Relaxed point defects in HfNiAl (P-62m)

Each is one defect in a periodic cell, named by the atoms that it adds and removes. Nearby atoms may have rearranged, and its site needn't be the most stable one. Unless it was free, the lattice is the bulk crystal's, which may come from another functional.

One Hf vacancy (Al18Hf17Ni18), relaxed in r2SCAN:
53
Lattice="6.8369 0 -6.8596 -3.4185 5.9209 -6.8596 3.4185 5.9209 6.8596" pbc="T T T"
Ni 3.442 5.921 -10.301
Al 4.229 4.499 -8.471
Al 4.229 7.343 -8.471
Al 1.634 5.921 -8.402
Hf 5.449 2.399 -6.896
Hf 5.449 9.443 -6.896
Hf 1.971 3.411 -6.84
Hf 6.274 5.921 -6.82
Hf 1.971 8.431 -6.84
Ni 3.355 5.921 -6.68
Al 1.433 5.921 -5.304
Al 4.299 4.351 -5.163
Al 4.299 7.491 -5.163
Ni 3.425 1.943 -5.126
Ni -0.014 3.872 -5.118
Ni 6.847 3.939 -5.15
Ni 6.847 7.903 -5.15
Ni -0.014 7.97 -5.118
Ni 3.425 9.899 -5.126
Ni 3.342 5.921 -3.645
Hf 1.985 3.51 -3.453
Hf 6.175 5.921 -3.493
Hf 1.985 8.332 -3.453
Hf 5.468 2.361 -3.422
Hf -0.672 5.921 -3.409
Hf 5.468 9.48 -3.422
Ni 3.468 2.055 -1.76
Al 4.247 4.494 -1.816
Al 1.743 5.921 -1.775
Al 8.433 5.921 -1.801
Al 4.247 7.347 -1.816
Ni 3.468 9.787 -1.76
Ni 6.813 3.939 -1.743
Ni -0.006 3.977 -1.683
Ni -0.006 7.865 -1.683
Ni 6.813 7.903 -1.743
Al 0.976 1.512 -1.617
Al 0.976 10.33 -1.617
Ni 10.098 5.921 -0.161
Hf 2.08 3.568 0.008
Ni 3.437 5.921 0.002
Hf 6.195 5.921 -0.006
Hf 2.08 8.274 0.008
Al 0.9 1.424 1.563
Al 0.9 10.418 1.563
Al 8.571 5.921 1.682
Al 4.259 4.509 1.801
Al 1.779 5.921 1.833
Al 4.259 7.333 1.801
Hf 1.998 3.41 3.448
Hf 1.998 8.432 3.448
Hf 6.279 5.921 3.474
Ni 3.483 5.921 3.63

One Ni vacancy (Al18Hf18Ni17), relaxed in r2SCAN:
53
Lattice="6.8369 0 -6.8596 -3.4185 5.9209 -6.8596 3.4185 5.9209 6.8596" pbc="T T T"
Ni 3.418 5.921 -10.459
Al 4.24 4.499 -8.648
Al 1.776 5.921 -8.648
Al 4.24 7.343 -8.648
Hf 5.348 2.579 -6.854
Hf -0.441 5.921 -6.854
Hf 5.348 9.263 -6.854
Hf 2.036 3.527 -6.839
Ni 3.418 5.921 -6.82
Hf 6.183 5.921 -6.839
Hf 2.036 8.315 -6.839
Ni 3.39 1.984 -5.098
Ni 0.023 3.927 -5.098
Ni 6.843 3.977 -5.098
Ni 0.023 7.915 -5.098
Ni 6.843 7.865 -5.098
Ni 3.39 9.858 -5.098
Al 4.247 4.485 -5.024
Al 1.761 5.921 -5.024
Al 4.247 7.357 -5.024
Hf 5.471 2.365 -3.497
Hf -0.688 5.921 -3.497
Hf 5.471 9.477 -3.497
Hf 1.988 3.444 -3.394
Hf 6.279 5.921 -3.394
Hf 1.988 8.398 -3.394
Ni 3.418 5.921 -3.285
Ni 3.454 1.955 -1.76
Ni 6.836 3.908 -1.76
Ni -0.034 3.968 -1.76
Ni -0.034 7.874 -1.76
Ni 6.836 7.934 -1.76
Ni 3.454 9.887 -1.76
Al 4.315 4.367 -1.739
Al 1.625 5.921 -1.739
Al 4.315 7.474 -1.739
Al 0.828 1.434 -1.534
Al 8.599 5.921 -1.534
Al 0.828 10.408 -1.534
Ni 3.418 5.921 -0.128
Hf 2.025 3.507 -0.015
Hf 6.206 5.921 -0.015
Hf 2.025 8.335 -0.015
Al 0.846 1.466 1.545
Al 8.563 5.921 1.545
Al 0.846 10.376 1.545
Al 4.243 4.492 1.697
Al 1.769 5.921 1.697
Al 4.243 7.35 1.697
Hf 2.041 3.535 3.457
Ni 3.418 5.921 3.547
Hf 6.173 5.921 3.457
Hf 2.041 8.307 3.457

One Al vacancy (Al17Hf18Ni18), relaxed in r2SCAN:
53
Lattice="6.8369 0 -6.8596 -3.4185 5.9209 -6.8596 3.4185 5.9209 6.8596" pbc="T T T"
Al 4.228 4.502 -12.037
Al 1.763 5.921 -12.043
Al 4.228 7.34 -12.037
Ni 3.405 5.921 -10.195
Al 4.25 4.489 -8.441
Al 1.767 5.921 -8.407
Al 4.25 7.353 -8.441
Hf 5.423 2.439 -6.881
Hf 6.392 5.921 -6.865
Hf 5.423 9.404 -6.881
Hf 1.885 3.429 -6.821
Hf -0.56 5.921 -6.837
Hf 1.885 8.413 -6.821
Ni 1.744 5.921 -5.508
Al 4.183 4.516 -5.368
Al 4.183 7.327 -5.368
Ni 3.414 1.962 -5.119
Ni -0.068 3.903 -5.107
Ni 6.842 3.938 -5.119
Ni -0.068 7.94 -5.107
Ni 6.842 7.904 -5.119
Ni 3.414 9.881 -5.119
Ni 3.42 5.921 -3.557
Hf 2.043 3.63 -3.548
Hf -0.578 5.921 -3.475
Hf 6.106 5.921 -3.499
Hf 2.043 8.213 -3.548
Hf 5.424 2.425 -3.428
Hf 5.424 9.418 -3.428
Al 0.912 1.572 -1.756
Ni 3.408 2.021 -1.773
Ni 0.034 3.976 -1.77
Al 4.235 4.481 -1.757
Al 1.779 5.921 -1.757
Al 4.235 7.361 -1.757
Ni 0.034 7.866 -1.77
Ni 3.408 9.822 -1.773
Al 0.912 10.27 -1.756
Ni 6.787 3.968 -1.745
Al 8.428 5.921 -1.738
Ni 6.787 7.875 -1.745
Hf 2.031 3.525 0.024
Hf 6.165 5.921 0.031
Hf 2.031 8.317 0.024
Ni 3.414 5.921 0.059
Al 1.749 5.921 1.847
Al 4.244 4.484 1.85
Al 4.244 7.358 1.85
Hf 1.973 3.449 3.46
Hf 6.278 5.921 3.46
Hf 1.973 8.394 3.46
Ni 3.404 5.921 3.604
Ni 3.408 5.921 6.69
